Relaxed surfaces of Pt4Si7 (R-3m)

Miller indices refer to the conventional cell with roughly a = 4.0 Å, c = 76.8 Å. A slab's termination, or an adsorbate's site, needn't be the most stable one. Unless it was free, the lattice is the bulk crystal's, which may come from another functional.

A (01-12) slab (32 Pt and 56 Si atoms), relaxed in r2SCAN:
88
Lattice="3.9796 0 0 0 25.7045 0 0 0 29.9294" pbc="T T F"
Si 0 7.984 7.888
Si 1.99 4.299 8.103
Pt 1.99 6.627 8.574
Si 1.99 11.733 8.727
Si 0 0.8 8.797
Pt 1.99 9.328 8.787
Pt 0 3.202 9.08
Si 0 5.648 9.483
Si 1.99 23.019 9.506
Si 0 10.181 9.741
Pt 1.99 25.446 9.762
Pt 0 12.634 9.918
Si 1.99 2.202 10.074
Si 0 15.066 10.2
Si 0 19.536 10.233
Pt 0 21.992 10.49
Si 1.99 7.702 10.838
Si 0 24.432 10.787
Si 1.99 13.472 11.083
Pt 1.99 18.593 11.235
Pt 1.99 15.87 11.344
Si 0 3.914 11.454
Si 1.99 20.965 11.513
Pt 0 6.299 11.902
Pt 0 9.044 11.913
Si 1.99 0.418 12.122
Si 0 11.463 12.063
Si 0 17.293 12.177
Pt 1.99 2.887 12.483
Si 0 22.632 12.851
Si 1.99 5.37 12.956
Si 1.99 9.778 13.062
Pt 0 25.117 13.199
Pt 1.99 12.262 13.251
Si 1.99 14.786 13.483
Si 0 1.887 13.583
Si 1.99 19.164 13.556
Pt 1.99 21.642 13.941
Si 0 7.288 14.225
Si 1.99 24.114 14.313
Si 0 13.099 14.482
Pt 0 18.216 14.554
Pt 0 15.492 14.749
Si 1.99 3.562 14.916
Si 0 20.602 15.013
Pt 1.99 8.672 15.181
Pt 1.99 5.948 15.376
Si 1.99 11.065 15.448
Si 0 0.05 15.617
Si 1.99 16.877 15.705
Pt 0 2.522 15.988
Si 1.99 22.277 16.347
Si 0 5 16.373
Si 0 9.378 16.446
Pt 0 11.902 16.678
Pt 1.99 24.752 16.73
Si 0 14.386 16.867
Si 0 18.794 16.974
Si 1.99 1.532 17.079
Pt 0 21.277 17.446
Si 1.99 6.871 17.753
Si 0 23.747 17.808
Si 1.99 12.702 17.867
Pt 1.99 15.12 18.017
Pt 1.99 17.866 18.027
Si 0 3.199 18.416
Si 1.99 20.25 18.475
Pt 0 8.294 18.585
Pt 0 5.571 18.695
Si 0 10.692 18.846
Si 0 16.462 19.092
Si 1.99 25.436 19.142
Pt 1.99 2.172 19.439
Si 1.99 4.628 19.696
Si 1.99 9.098 19.729
Si 0 21.962 19.855
Pt 1.99 11.53 20.011
Si 1.99 13.983 20.188
Pt 0 24.422 20.167
Si 0 1.145 20.424
Si 1.99 18.517 20.446
Pt 1.99 20.962 20.85
Pt 0 14.837 21.142
Si 1.99 23.364 21.132
Si 0 12.432 21.202
Pt 0 17.537 21.355
Si 0 19.865 21.826
Si 1.99 16.181 22.041

A (0 1 -1 20) slab (40 Pt and 70 Si atoms), relaxed in r2SCAN:
110
Lattice="3.9796 0 0 0 34.3999 0 0 0 27.2076" pbc="T T F"
Si 0 6.767 7.192
Si 1.99 19.226 7.307
Si 0 3.793 7.506
Pt 1.99 5.243 7.483
Si 0 20.7 7.492
Si 0 1.443 8.13
Si 1.99 26.831 8.074
Pt 1.99 12.583 8.449
Pt 0 25.417 8.389
Si 1.99 23.931 8.457
Pt 1.99 34.323 8.52
Pt 1.99 17.158 8.638
Pt 0 8.63 8.741
Pt 1.99 21.407 8.706
Si 0 32.827 8.667
Si 1.99 7.27 8.853
Si 1.99 10.207 8.914
Si 0 30.406 9.148
Si 1.99 14.836 9.38
Pt 1.99 28.914 9.487
Si 0 12.749 9.598
Si 1.99 4.552 9.724
Si 0 27.411 9.757
Si 0 16.945 9.879
Si 1.99 19.2 9.908
Pt 0 3.152 10.044
Si 1.99 1.711 10.129
Si 0 24.441 10.534
Si 0 21.42 10.552
Si 1.99 33.439 10.75
Pt 0 10.482 10.791
Pt 1.99 23.046 10.92
Pt 0 14.773 11.047
Pt 0 32.045 11.129
Pt 1.99 6.511 11.152
Si 0 8.065 11.31
Pt 0 19.003 11.264
Si 1.99 30.601 11.255
Si 0 5.131 11.518
Si 1.99 27.908 11.777
Si 1.99 10.42 12.13
Pt 0 26.444 12.054
Si 0 12.484 12.157
Si 0 2.335 12.318
Si 1.99 24.951 12.398
Pt 1.99 0.836 12.497
Si 1.99 14.734 12.463
Si 0 16.806 12.512
Si 0 33.825 12.819
Si 1.99 22.069 13.125
Si 1.99 19.09 13.154
Pt 1.99 8.204 13.317
Si 0 31.116 13.387
Pt 0 20.65 13.466
Pt 1.99 12.467 13.604
Pt 1.99 29.667 13.604
Pt 0 4.284 13.742
Si 0 28.218 13.821
Pt 1.99 16.73 13.891
Si 1.99 2.865 14.083
Si 1.99 5.844 14.054
Si 0 25.509 14.389
Si 0 8.128 14.696
Si 1.99 10.2 14.744
Pt 1.99 24.098 14.71
Si 1.99 34.383 14.81
Si 0 22.599 14.889
Si 0 12.45 15.05
Si 1.99 14.514 15.078
Pt 0 32.89 15.153
Si 1.99 31.426 15.43
Si 0 19.803 15.69
Pt 0 5.93 15.944
Si 0 16.869 15.897
Si 1.99 28.733 15.953
Pt 1.99 18.423 16.056
Pt 0 27.289 16.079
Pt 0 10.161 16.161
Pt 1.99 1.888 16.287
Pt 0 14.452 16.417
Si 1.99 25.895 16.458
Si 0 0.493 16.674
Si 0 3.514 16.656
Si 1.99 23.223 17.079
Pt 0 21.782 17.164
Si 1.99 5.734 17.299
Si 0 7.989 17.329
Si 1.99 20.382 17.484
Si 0 31.923 17.451
Si 0 12.185 17.61
Pt 1.99 30.42 17.72
Si 1.99 10.098 17.828
Si 0 28.928 18.059
Si 1.99 14.726 18.294
Si 1.99 17.664 18.355
Pt 1.99 3.527 18.501
Pt 0 16.304 18.467
Si 0 26.507 18.541
Pt 1.99 7.776 18.569
Pt 1.99 25.011 18.688
Si 1.99 1.003 18.751
Pt 1.99 12.351 18.759
Pt 0 33.917 18.818
Si 0 23.491 19.078
Si 1.99 32.503 19.133
Si 0 4.234 19.716
Pt 1.99 19.691 19.725
Si 0 21.141 19.702
Si 1.99 5.708 19.901
Si 0 18.167 20.016

A (0001) slab (8 Pt and 14 Si atoms), relaxed in r2SCAN with the first 14 atoms held:
22
Lattice="3.9796 0 0 -1.9898 3.4464 0 0 0 38.2357" pbc="T T F"
Pt 0 2.298 11.452
Si 0 0 12.396
Si 0 2.298 13.991
Pt 0 0 14.79
Si 1.99 1.149 16.17
Pt 0 0 17.505
Si 0 2.298 18.326
Si 0 0 19.914
Pt 0 2.298 20.839
Si 1.99 1.149 21.764
Si 0 2.298 23.351
Pt 1.99 1.149 24.172
Si 0 0 25.507
Pt 1.99 1.149 26.888
Si 0 0 7.346
Pt 1.99 1.149 8.122
Si 0 2.298 8.954
Si 1.99 1.149 10.583
Si 0 2.298 27.657
Si 1.99 1.149 29.287
Pt 0 2.298 30.148
Si 0 0 30.872

A (01-15) slab (32 Pt and 56 Si atoms), relaxed in r2SCAN with the first 43 atoms held:
88
Lattice="3.9796 0 0 1.9898 26.2381 0 0 0 29.4232" pbc="T T F"
Si 1.99 22.276 11.505
Pt 1.99 2.073 11.682
Si 1.99 12.638 11.697
Pt 3.98 8.231 11.886
Si 3.98 18.669 11.873
Pt 1.99 24.729 12.055
Si 1.99 4.551 12.238
Pt 1.99 14.989 12.225
Si 3.98 10.582 12.413
Pt 3.98 21.147 12.429
Si 3.98 0.944 12.606
Pt 1.99 17.638 12.819
Si 3.98 23.572 12.973
Si 1.99 8.781 13.187
Si 1.99 19.973 13.343
Si 3.98 16.039 13.638
Pt 1.99 11.233 13.737
Si 3.98 6.426 13.836
Si 1.99 2.492 14.13
Si 1.99 13.684 14.287
Si 1.99 25.132 14.5
Pt 1.99 4.828 14.654
Si 3.98 21.522 14.868
Pt 3.98 1.319 15.045
Si 3.98 11.884 15.06
Pt 1.99 7.477 15.249
Si 1.99 17.915 15.236
Pt 3.98 23.975 15.418
Si 3.98 3.797 15.6
Pt 3.98 14.234 15.588
Si 1.99 9.827 15.776
Pt 1.99 20.392 15.792
Si 1.99 0.189 15.969
Pt 3.98 16.884 16.182
Si 1.99 22.818 16.336
Si 3.98 8.027 16.55
Si 3.98 19.219 16.706
Si 1.99 15.285 17.001
Pt 3.98 10.478 17.1
Si 1.99 5.672 17.199
Si 3.98 1.738 17.493
Si 3.98 12.93 17.65
Si 3.98 24.377 17.863
Si 1.99 3.959 7.47
Si 3.98 7.752 7.678
Si 3.98 0.346 7.821
Pt 1.99 6.249 8.179
Si 3.98 22.993 8.193
Pt 3.98 2.737 8.347
Si 1.99 19.38 8.641
Pt 1.99 8.919 8.729
Pt 3.98 25.398 8.686
Si 3.98 5.147 8.91
Si 1.99 11.289 9.086
Pt 1.99 21.827 9.083
Si 1.99 1.598 9.199
Pt 3.98 18.247 9.559
Si 1.99 24.248 9.578
Si 3.98 9.609 9.869
Si 3.98 20.654 9.946
Pt 3.98 12.007 10.406
Si 1.99 17.027 10.398
Si 1.99 7.158 10.548
Si 3.98 3.21 10.756
Si 3.98 14.36 10.965
Si 3.98 25.87 11.086
Pt 3.98 5.564 11.338
Pt 3.98 4.101 17.939
Si 1.99 20.806 18.269
Pt 1.99 0.568 18.381
Si 1.99 11.12 18.398
Pt 3.98 6.732 18.537
Si 3.98 17.233 18.612
Si 1.99 3.014 18.833
Pt 1.99 13.498 18.788
Pt 1.99 23.234 18.761
Si 3.98 9.059 19.138
Pt 3.98 19.659 19.133
Si 1.99 25.645 19.257
Pt 1.99 16.138 19.449
Si 3.98 22.062 19.641
Si 1.99 7.347 19.803
Si 1.99 18.452 19.985
Si 3.98 14.731 20.2
Pt 1.99 9.747 20.43
Si 1.99 12.208 20.888
Si 3.98 10.462 21.626
Pt 3.98 12.892 21.795

A (10-11) slab (32 Pt and 56 Si atoms), relaxed in r2SCAN with the first 52 atoms held:
88
Lattice="3.9796 0 0 -1.9898 25.6274 0 0 0 30.9544" pbc="T T F"
Si 0 10.381 11.542
Si 0 6.05 11.736
Pt 0 3.513 11.85
Si 0 1.03 11.962
Si 1.99 21.376 12.199
Pt 1.99 18.985 12.306
Pt 1.99 16.273 12.428
Si 1.99 13.867 12.536
Si 1.99 8.279 12.786
Si 1.99 2.666 13.038
Pt 1.99 0.154 13.151
Si 0 23.271 13.264
Si 0 17.658 13.516
Si 0 12.07 13.766
Pt 0 9.664 13.874
Pt 0 6.951 13.996
Si 0 4.56 14.103
Si 1.99 24.906 14.34
Pt 1.99 22.423 14.452
Si 1.99 19.886 14.565
Si 1.99 15.556 14.76
Pt 1.99 13.045 14.872
Si 1.99 10.535 14.985
Si 1.99 6.205 15.179
Pt 1.99 3.668 15.293
Si 1.99 1.185 15.405
Si 0 21.531 15.642
Pt 0 19.14 15.749
Pt 0 16.427 15.871
Si 0 14.021 15.979
Si 0 8.433 16.229
Si 0 2.82 16.481
Pt 0 0.309 16.594
Si 1.99 23.425 16.707
Si 1.99 17.812 16.958
Si 1.99 12.224 17.209
Pt 1.99 9.818 17.317
Pt 1.99 7.106 17.439
Si 1.99 4.715 17.546
Si 0 25.061 17.783
Pt 0 22.578 17.895
Si 0 20.041 18.008
Si 0 15.71 18.203
Pt 0 13.2 18.315
Si 0 10.69 18.428
Si 0 6.359 18.622
Pt 0 3.822 18.736
Si 0 1.339 18.848
Si 1.99 21.685 19.085
Pt 1.99 19.294 19.192
Pt 1.99 16.582 19.314
Si 1.99 14.176 19.422
Si 0 4.307 7.384
Pt 0 6.709 7.623
Pt 1.99 3.379 8.427
Si 1.99 5.907 8.422
Si 1.99 0.92 8.575
Si 0 8.243 9.518
Si 0 2.477 9.566
Pt 0 0.009 9.717
Si 1.99 23.164 9.875
Si 1.99 11.862 10.41
Pt 1.99 9.484 10.509
Si 1.99 4.38 10.677
Pt 1.99 6.78 10.719
Si 0 24.74 10.869
Pt 0 22.278 11.029
Si 0 19.802 11.201
Si 0 15.342 11.412
Pt 0 12.875 11.461
Si 1.99 8.793 19.586
Si 1.99 2.921 19.849
Pt 1.99 0.478 20.011
Si 0 23.628 20.176
Si 0 17.983 20.334
Pt 0 9.814 20.619
Si 0 12.264 20.677
Si 1.99 25.195 21.162
Pt 1.99 22.751 21.305
Si 1.99 20.292 21.425
Si 1.99 15.72 21.616
Si 1.99 10.784 21.727
Pt 1.99 13.259 21.708
Pt 0 19.41 22.416
Pt 0 16.688 22.516
Si 0 21.811 22.48
Si 0 14.296 22.803
Si 1.99 18.079 23.273

A (0 1 -1 26) slab (40 Pt and 70 Si atoms), relaxed in r2SCAN with the first 44 atoms held:
110
Lattice="3.9796 0 0 0 39.3397 0 0 0 25.2532" pbc="T T F"
Si 0 22.499 10.517
Pt 0 1.353 10.56
Si 0 19.546 10.603
Pt 1.99 21.022 10.56
Si 0 16.77 10.894
Si 1.99 36.44 10.895
Si 0 13.825 10.989
Pt 1.99 15.312 10.959
Si 0 7.88 11.114
Si 0 11.043 11.273
Pt 1.99 9.65 11.414
Si 0 38.346 11.353
Pt 0 5.267 11.596
Pt 1.99 34.161 11.767
Pt 0 29.778 11.948
Si 1.99 1.082 12.01
Si 1.99 28.386 12.089
Si 1.99 31.548 12.249
Pt 0 24.116 12.404
Si 1.99 25.603 12.374
Si 0 2.988 12.468
Si 1.99 22.658 12.469
Si 1.99 16.93 12.846
Pt 0 18.406 12.803
Si 1.99 19.882 12.76
Pt 1.99 38.076 12.803
Si 1.99 14.153 13.137
Si 0 33.824 13.138
Si 1.99 11.208 13.232
Pt 0 12.695 13.201
Si 1.99 5.263 13.357
Si 1.99 8.426 13.516
Si 1.99 35.729 13.596
Pt 0 7.034 13.657
Pt 1.99 2.65 13.839
Pt 0 31.545 14.01
Pt 1.99 27.161 14.191
Si 0 25.769 14.332
Si 0 37.805 14.253
Si 0 28.932 14.492
Pt 1.99 21.499 14.647
Si 0 22.987 14.617
Si 1.99 0.371 14.71
Si 0 20.042 14.711
Si 1.99 33.159 7.42
Si 1.99 6.067 7.537
Si 0 7.399 7.761
Si 1.99 30.788 7.791
Pt 0 34.478 7.832
Pt 1.99 38.459 7.81
Si 1.99 27.751 7.874
Si 1.99 36.067 7.876
Pt 0 29.257 7.979
Si 1.99 25.267 8.157
Pt 0 9.653 8.282
Si 1.99 22.122 8.293
Pt 0 23.676 8.4
Pt 1.99 3.875 8.511
Si 1.99 19.558 8.522
Si 1.99 16.406 8.679
Si 1.99 1.472 8.845
Pt 0 17.961 8.794
Si 0 39.076 8.771
Si 1.99 13.859 8.91
Si 1.99 10.705 9.025
Pt 0 12.332 9.16
Pt 1.99 7.816 9.418
Pt 0 36.667 9.574
Si 0 3.651 9.746
Si 0 30.903 9.736
Pt 1.99 32.286 9.812
Si 0 28.186 10.12
Si 1.99 5.596 10.223
Si 0 25.287 10.165
Pt 1.99 26.758 10.232
Si 0 34.012 10.153
Pt 0 35.467 14.923
Pt 1.99 15.751 14.994
Si 0 17.236 15.049
Si 0 14.307 15.16
Pt 1.99 10.048 15.38
Si 0 11.521 15.436
Si 1.99 31.187 15.389
Si 0 3.115 15.502
Si 0 8.631 15.498
Pt 1.99 4.642 15.732
Si 0 33.174 15.775
Si 0 5.997 15.883
Pt 1.99 28.889 16.284
Pt 0 39.188 16.269
Pt 0 24.558 16.415
Si 1.99 26.107 16.467
Si 1.99 22.999 16.675
Pt 0 18.861 16.807
Si 1.99 20.42 16.93
Pt 1.99 33.028 17.011
Si 1.99 35.481 17.035
Si 0 36.884 16.975
Si 1.99 17.244 17.068
Pt 0 13.109 17.232
Si 1.99 0.79 17.269
Si 1.99 14.678 17.31
Si 1.99 11.543 17.469
Si 0 29.39 17.626
Pt 0 2.284 17.701
Pt 0 7.581 17.669
Si 1.99 6.028 17.83
Si 1.99 9.086 17.757
Si 1.99 30.812 18.013
Si 1.99 3.637 18.1

A (0 1 -1 11) slab (32 Pt and 56 Si atoms), relaxed in r2SCAN with the first 39 atoms held:
88
Lattice="3.9796 0 0 1.9898 28.5506 0 0 0 28.5028" pbc="T T F"
Pt 3.98 16.866 11.642
Si 1.99 24.556 11.594
Si 3.98 22.114 11.67
Si 3.98 11.956 11.78
Pt 3.98 2.264 12.121
Pt 1.99 20.368 12.089
Si 1.99 15.55 12.274
Si 1.99 5.924 12.647
Pt 1.99 26.809 12.706
Si 3.98 19.143 12.766
Si 3.98 9.516 13.139
Pt 3.98 4.699 13.323
Pt 1.99 22.802 13.291
Si 1.99 13.111 13.632
Si 1.99 2.953 13.742
Si 3.98 0.511 13.818
Pt 1.99 8.201 13.771
Si 3.98 16.696 14.12
Si 3.98 27.13 14.146
Pt 3.98 11.771 14.251
Si 3.98 6.845 14.383
Si 1.99 24.962 14.357
Pt 1.99 15.34 14.732
Si 3.98 23.03 14.685
Si 1.99 20.589 14.76
Si 1.99 10.43 14.871
Pt 1.99 0.739 15.212
Pt 3.98 18.842 15.18
Si 3.98 14.025 15.364
Si 3.98 4.399 15.737
Pt 3.98 25.283 15.797
Si 1.99 17.617 15.856
Si 1.99 7.991 16.229
Pt 1.99 3.174 16.414
Pt 3.98 21.277 16.381
Si 3.98 11.586 16.722
Si 3.98 1.427 16.833
Pt 3.98 6.676 16.861
Si 3.98 27.536 16.909
Si 1.99 16.043 7.56
Pt 1.99 25.541 7.561
Si 3.98 19.705 8.008
Pt 3.98 14.666 8.211
Si 1.99 27.846 8.296
Si 1.99 13.291 8.642
Pt 1.99 18.318 8.562
Si 3.98 25.984 8.606
Si 1.99 23.387 8.707
Si 3.98 16.96 9.102
Pt 3.98 21.831 9.099
Si 1.99 20.559 9.634
Pt 3.98 28.292 9.627
Si 3.98 7.508 9.684
Si 1.99 11.16 9.878
Pt 1.99 6.203 10.32
Pt 3.98 24.255 10.354
Pt 3.98 9.819 10.62
Si 3.98 14.589 10.554
Si 1.99 1.913 10.741
Si 3.98 4.813 10.825
Si 3.98 0.096 11.045
Si 1.99 18.205 11.007
Si 1.99 8.457 11.241
Pt 1.99 13.336 11.239
Si 3.98 26.475 11.29
Si 1.99 25.622 17.214
Si 1.99 15.173 17.254
Si 1.99 5.389 17.447
Pt 1.99 10.202 17.359
Si 3.98 23.45 17.46
Si 3.98 18.801 17.677
Pt 3.98 13.81 17.799
Si 1.99 21.633 17.764
Si 3.98 8.849 18.139
Pt 1.99 17.416 18.201
Pt 1.99 27.846 18.153
Si 1.99 12.445 18.371
Si 3.98 16.078 18.825
Si 1.99 3.029 18.883
Pt 1.99 23.803 18.88
Pt 3.98 1.741 19.405
Si 3.98 6.736 19.42
Si 1.99 0.195 19.809
Pt 1.99 5.312 19.805
Si 1.99 26.116 19.894
Si 3.98 24.273 20.212
Si 3.98 3.925 20.407
Pt 3.98 26.577 20.93
